Relaxed structures: P63/mmc PtSn(10-11) on Fm-3m CoO(100)

2 cells of PtSn(10-11) on 3 of CoO(100), with [2-1-1-3] along [01-3]; the film is strained by +2.1% and −3.2% in the plane and +0.9% along its normal. The learned potential PET-MAD placed the film on the substrate, for up to three pairs of terminations. DFT then relaxed up to 6 Å on each side of the interface, with the rest of the substrate held and the rest of the film rigid, and the same atoms of each slab alone.

The interface (66 Co, 66 O, 16 Pt and 16 Sn atoms), relaxed in r2SCAN+rVV10:
164
Lattice="2.9824 5.9572 0 -5.9647 5.9572 0 0 0 48" pbc="T T F"
Co -0.003 2.953 7.209
O -1.494 4.442 7.191
O 1.489 4.442 7.191
Co -2.985 5.931 7.21
Co -0.003 5.931 7.21
O -4.476 7.42 7.191
O -1.494 7.42 7.191
O 1.489 7.42 7.191
Co -2.985 8.91 7.209
Co -0.003 8.91 7.209
O -1.494 10.399 7.191
Co -2.985 11.888 7.21
O -0.002 2.952 9.307
Co -1.494 4.442 9.289
Co 1.489 4.442 9.289
O -2.985 5.931 9.309
O -0.002 5.931 9.309
Co -4.476 7.42 9.289
Co -1.494 7.42 9.289
Co 1.489 7.42 9.289
O -2.984 8.909 9.307
O -0.002 8.909 9.307
Co -1.494 10.399 9.289
O -2.985 11.888 9.309
Co -0.001 2.952 11.377
O -1.492 4.441 11.393
O 1.49 4.441 11.393
Co -2.983 5.931 11.377
Co -0.001 5.931 11.377
O -4.475 7.42 11.393
O -1.492 7.42 11.393
O 1.49 7.42 11.393
Co -2.983 8.909 11.377
Co -0.001 8.909 11.377
O -1.492 10.399 11.393
Co -2.983 11.888 11.377
O 0 2.952 13.469
Co -1.491 4.441 13.469
Co 1.491 4.441 13.469
O -2.982 5.931 13.469
O 0 5.931 13.469
Co -4.474 7.42 13.469
Co -1.491 7.42 13.469
Co 1.491 7.42 13.469
O -2.982 8.909 13.469
O 0 8.909 13.469
Co -1.491 10.399 13.469
O -2.982 11.888 13.469
Co 0 2.956 15.576
O -1.491 4.445 15.576
O 1.491 4.445 15.576
Co -2.982 5.934 15.576
Co 0 5.934 15.576
O -4.474 7.424 15.576
O -1.491 7.424 15.576
O 1.491 7.424 15.576
Co -2.982 8.913 15.576
Co 0 8.913 15.576
O -1.491 10.402 15.576
Co -2.982 11.892 15.576
O 0 2.96 17.684
Co -1.491 4.449 17.684
Co 1.491 4.449 17.684
O -2.982 5.938 17.684
O 0 5.938 17.684
Co -4.474 7.428 17.684
Co -1.491 7.428 17.684
Co 1.491 7.428 17.684
O -2.982 8.917 17.684
O 0 8.917 17.684
Co -1.491 10.406 17.684
O -2.982 11.895 17.684
Co 0 2.963 19.791
O -1.491 4.453 19.791
O 1.491 4.453 19.791
Co -2.982 5.942 19.791
Co 0 5.942 19.791
O -4.474 7.431 19.791
O -1.491 7.431 19.791
O 1.491 7.431 19.791
Co -2.982 8.921 19.791
Co 0 8.921 19.791
O -1.491 10.41 19.791
Co -2.982 11.899 19.791
O 0 2.967 21.899
Co -1.491 4.457 21.899
Co 1.491 4.457 21.899
O -2.982 5.946 21.899
O 0 5.946 21.899
Co -4.474 7.435 21.899
Co -1.491 7.435 21.899
Co 1.491 7.435 21.899
O -2.982 8.924 21.899
O 0 8.924 21.899
Co -1.491 10.414 21.899
O -2.982 11.903 21.899
Co 0.012 2.973 24.024
O -1.489 4.453 24.01
O 1.496 4.463 24.006
Co -0.004 5.94 24.025
Co -2.97 5.951 24.024
O -4.472 7.432 24.01
O -1.486 7.442 24.006
O 1.494 7.44 23.987
Co -2.987 8.918 24.025
Co 0.001 8.926 24.011
O -1.488 10.419 23.987
Co -2.981 11.905 24.011
O 0.016 2.966 26.13
Co 1.493 4.454 26.147
O -2.966 5.944 26.13
O 0.002 5.949 26.12
Co -1.49 7.433 26.147
Co 1.494 7.439 26.052
O -2.981 8.927 26.12
O 0.004 8.922 26.113
Co -1.488 10.417 26.052
O -2.979 11.9 26.113
Co -1.477 4.453 26.153
Co -4.46 7.432 26.153
O -1.471 1.514 28.051
O -4.454 4.492 28.051
O -1.483 4.479 28.205
O 1.511 4.503 28.201
O -4.465 7.458 28.205
O -1.471 7.481 28.201
Co 0.003 0.023 28.257
Co -2.98 3.002 28.257
Co 0.045 3.02 28.351
Co 0.008 5.949 28.359
Co -2.937 5.999 28.351
Co -2.974 8.927 28.359
Pt 1.462 7.461 30.246
Pt -1.52 10.44 30.246
Sn -0.189 5.784 31.309
Sn -3.171 8.762 31.309
Pt 0.123 3.118 31.577
Pt -2.86 6.097 31.577
Sn -2.608 3.383 31.778
Sn -5.59 6.361 31.778
Pt 1.694 4.691 33.09
Pt -1.289 7.67 33.09
Sn 0.046 3.003 34.33
Sn -2.937 5.982 34.33
Pt -2.641 3.3 34.553
Pt -5.623 6.278 34.553
Sn 0.602 6.559 34.752
Sn -2.38 9.538 34.752
Pt -1.05 4.879 36.06
Pt -4.032 7.858 36.06
Sn -2.708 3.223 37.351
Sn -5.691 6.201 37.351
Pt 0.554 6.479 37.529
Pt -2.429 9.458 37.529
Sn 0.821 3.768 37.766
Sn -2.161 6.747 37.766
Pt -0.869 2.081 39.102
Pt -3.851 5.06 39.102
Sn 0.448 6.373 40.338
Sn -2.535 9.352 40.338
Pt 0.829 3.77 40.448
Pt -2.154 6.748 40.448
Sn -1.908 4.02 40.736
Sn -4.89 6.998 40.736

The strained slab of P63/mmc PtSn(10-11) alone (16 Pt and 16 Sn atoms), relaxed in r2SCAN+rVV10:
32
Lattice="2.9824 5.9572 0 -5.9647 5.9572 0 0 0 24" pbc="T T F"
Pt 1.468 7.429 6.794
Pt -1.514 10.407 6.795
Sn -0.186 5.777 7.772
Sn -3.169 8.755 7.772
Pt 0.137 3.111 8.1
Pt -2.845 6.09 8.1
Sn -2.587 3.378 8.233
Sn -5.57 6.357 8.233
Pt 1.708 4.719 9.57
Pt -1.274 7.697 9.57
Sn 0.059 3.039 10.82
Sn -2.923 6.017 10.82
Pt -2.622 3.329 11.017
Pt -5.604 6.308 11.017
Sn 0.622 6.59 11.219
Sn -2.361 9.568 11.219
Pt -1.043 4.924 12.529
Pt -4.025 7.903 12.529
Sn -2.701 3.268 13.82
Sn -5.684 6.246 13.82
Pt 0.561 6.524 13.998
Pt -2.422 9.503 13.998
Sn 0.828 3.813 14.235
Sn -2.154 6.791 14.235
Pt -0.862 2.126 15.571
Pt -3.844 5.104 15.571
Sn 0.454 6.418 16.807
Sn -2.528 9.396 16.807
Pt 0.835 3.814 16.917
Pt -2.147 6.793 16.917
Sn -1.901 4.064 17.205
Sn -4.883 7.043 17.205

The interface (66 Co, 66 O, 16 Pt and 16 Sn atoms), relaxed in r2SCAN+rVV10:
164
Lattice="2.9824 5.9572 0 -5.9647 5.9572 0 0 0 48" pbc="T T F"
Co -0.003 2.953 7.071
O -1.494 4.442 7.053
O 1.489 4.442 7.053
Co -2.985 5.931 7.072
Co -0.003 5.931 7.072
O -4.476 7.42 7.053
O -1.494 7.42 7.053
O 1.489 7.42 7.053
Co -2.985 8.91 7.071
Co -0.003 8.91 7.071
O -1.494 10.399 7.053
Co -2.985 11.888 7.072
O -0.002 2.952 9.169
Co -1.494 4.442 9.151
Co 1.489 4.442 9.151
O -2.985 5.931 9.17
O -0.002 5.931 9.17
Co -4.476 7.42 9.151
Co -1.494 7.42 9.151
Co 1.489 7.42 9.151
O -2.984 8.909 9.169
O -0.002 8.909 9.169
Co -1.494 10.399 9.151
O -2.985 11.888 9.17
Co -0.001 2.952 11.238
Co -2.983 5.931 11.239
Co -0.001 5.931 11.239
Co -2.983 8.909 11.238
Co -0.001 8.909 11.238
Co -2.983 11.888 11.239
O -1.492 4.441 11.255
O 1.49 4.441 11.255
O -4.475 7.42 11.255
O -1.492 7.42 11.255
O 1.49 7.42 11.255
O -1.492 10.399 11.255
O 0 2.952 13.331
Co -1.491 4.441 13.331
Co 1.491 4.441 13.331
O -2.982 5.931 13.331
O 0 5.931 13.331
Co -4.474 7.42 13.331
Co -1.491 7.42 13.331
Co 1.491 7.42 13.331
O -2.982 8.909 13.331
O 0 8.909 13.331
Co -1.491 10.399 13.331
O -2.982 11.888 13.331
Co 0 2.956 15.438
O -1.491 4.445 15.438
O 1.491 4.445 15.438
Co -2.982 5.934 15.438
Co 0 5.934 15.438
O -4.474 7.424 15.438
O -1.491 7.424 15.438
O 1.491 7.424 15.438
Co -2.982 8.913 15.438
Co 0 8.913 15.438
O -1.491 10.402 15.438
Co -2.982 11.892 15.438
O 0 2.96 17.546
Co -1.491 4.449 17.546
Co 1.491 4.449 17.546
O -2.982 5.938 17.546
O 0 5.938 17.546
Co -4.474 7.428 17.546
Co -1.491 7.428 17.546
Co 1.491 7.428 17.546
O -2.982 8.917 17.546
O 0 8.917 17.546
Co -1.491 10.406 17.546
O -2.982 11.895 17.546
Co 0 2.963 19.653
O -1.491 4.453 19.653
O 1.491 4.453 19.653
Co -2.982 5.942 19.653
Co 0 5.942 19.653
O -4.474 7.431 19.653
O -1.491 7.431 19.653
O 1.491 7.431 19.653
Co -2.982 8.921 19.653
Co 0 8.921 19.653
O -1.491 10.41 19.653
Co -2.982 11.899 19.653
O 0 2.967 21.761
Co -1.491 4.457 21.761
Co 1.491 4.457 21.761
O -2.982 5.946 21.761
O 0 5.946 21.761
Co -4.474 7.435 21.761
Co -1.491 7.435 21.761
Co 1.491 7.435 21.761
O -2.982 8.924 21.761
O 0 8.924 21.761
Co -1.491 10.414 21.761
O -2.982 11.903 21.761
O -1.492 1.49 23.859
Co -2.976 2.984 23.872
Co 0.015 2.984 23.872
O -4.474 4.469 23.859
O -1.485 4.466 23.867
O 1.506 4.474 23.881
Co 0 5.947 23.894
Co -5.958 5.962 23.872
Co -2.967 5.963 23.872
O -4.468 7.444 23.868
O -1.477 7.452 23.881
Co -2.983 8.926 23.894
Co -1.487 1.493 25.914
Co -4.47 4.472 25.914
O -2.945 3.022 25.99
O 0.026 3.009 25.983
Co -1.475 4.491 26.012
Co 1.514 4.483 26.003
O -0.016 5.933 26.027
O -5.928 6 25.99
O -2.956 5.987 25.983
Co -4.458 7.47 26.012
Co -1.469 7.462 26.003
O -2.998 8.911 26.027
O -1.432 1.575 27.884
O -4.414 4.553 27.884
Co 0.015 2.974 28.084
O 1.475 4.445 28.055
Co -2.968 5.952 28.084
O -1.507 7.424 28.055
Co 2.927 5.927 28.165
Co -0.055 8.906 28.165
Co 0.114 6.068 28.291
Co -2.869 9.046 28.291
O -1.421 4.523 28.387
O -4.403 7.502 28.387
Sn -1.86 4.055 30.505
Sn -4.842 7.034 30.505
Pt 1.37 7.224 30.593
Pt -1.612 10.203 30.593
Sn 1.767 4.648 30.826
Sn -1.216 7.627 30.826
Pt 0.069 3.018 31.973
Pt -2.913 5.997 31.973
Sn 1.372 7.271 33.33
Sn -1.61 10.25 33.33
Pt 1.64 4.546 33.609
Pt -1.342 7.525 33.609
Sn -1.065 4.839 33.792
Sn -4.047 7.818 33.792
Pt -2.75 3.171 35.08
Pt -5.733 6.15 35.08
Sn 1.542 4.476 36.387
Sn -1.44 7.455 36.387
Pt -1.155 4.756 36.581
Pt -4.138 7.735 36.581
Sn -0.869 2.061 36.785
Sn -3.852 5.04 36.785
Pt 0.437 6.353 38.067
Pt -2.545 9.331 38.067
Sn -1.225 4.697 39.384
Sn -4.207 7.676 39.384
Pt -0.943 1.992 39.508
Pt -3.925 4.971 39.508
Sn 2.372 5.301 39.87
Sn -0.61 8.28 39.87
Pt 0.697 3.643 40.835
Pt -2.285 6.622 40.835

The strained slab of P63/mmc PtSn(10-11) alone (16 Pt and 16 Sn atoms), relaxed in r2SCAN+rVV10:
32
Lattice="2.9824 5.9572 0 -5.9647 5.9572 0 0 0 24" pbc="T T F"
Sn -1.813 4.102 6.788
Sn -4.795 7.081 6.788
Pt 1.401 7.318 7.081
Pt -1.581 10.296 7.081
Sn 1.775 4.708 7.176
Sn -1.207 7.686 7.176
Pt 0.099 3.042 8.426
Pt -2.883 6.021 8.426
Sn 1.4 7.306 9.747
Sn -1.582 10.284 9.747
Pt 1.683 4.592 9.976
Pt -1.299 7.571 9.976
Sn -1.022 4.882 10.158
Sn -4.005 7.86 10.158
Pt -2.7 3.221 11.463
Pt -5.683 6.2 11.463
Sn 1.597 4.536 12.76
Sn -1.386 7.515 12.76
Pt -1.101 4.817 12.954
Pt -4.083 7.795 12.954
Sn -0.815 2.122 13.157
Sn -3.797 5.1 13.157
Pt 0.492 6.413 14.44
Pt -2.491 9.392 14.44
Sn -1.17 4.758 15.757
Sn -4.153 7.736 15.757
Pt -0.888 2.053 15.882
Pt -3.871 5.031 15.882
Sn 2.427 5.361 16.243
Sn -0.556 8.34 16.243
Pt 0.751 3.703 17.208
Pt -2.231 6.682 17.208
